Relaxed crystal structures

TiMo2Al (P42/mmc), relaxed in r2SCAN:
{"group": "P4_2/mmc", "cell": {"a": 4.988, "c": 4.953}, "sites": [["Mo", "4k", 0.2483, 0.5, 0.5], ["Ti", "2e", 0, 0, 0.25], ["Al", "2c", 0, 0.5, 0]]}

TiMo (Cmmm), relaxed in r2SCAN:
{"group": "Cmmm", "cell": {"a": 13.096, "b": 3.177, "c": 4.595}, "sites": [["Mo", "2a", 0, 0, 0], ["Mo", "4h", 0.1741, 0, 0.5], ["Ti", "2c", 0.5, 0, 0.5], ["Ti", "4g", 0.3419, 0, 0]]}

TiMo (Cmmm), relaxed in r2SCAN:
{"group": "Cmmm", "cell": {"a": 22.212, "b": 4.52, "c": 3.178}, "sites": [["Mo", "2a", 0, 0, 0], ["Mo", "4g", 0.3959, 0, 0], ["Mo", "4h", 0.305, 0, 0.5], ["Ti", "2c", 0.5, 0, 0.5], ["Ti", "4h", 0.0946, 0, 0.5], ["Ti", "4g", 0.2038, 0, 0]]}
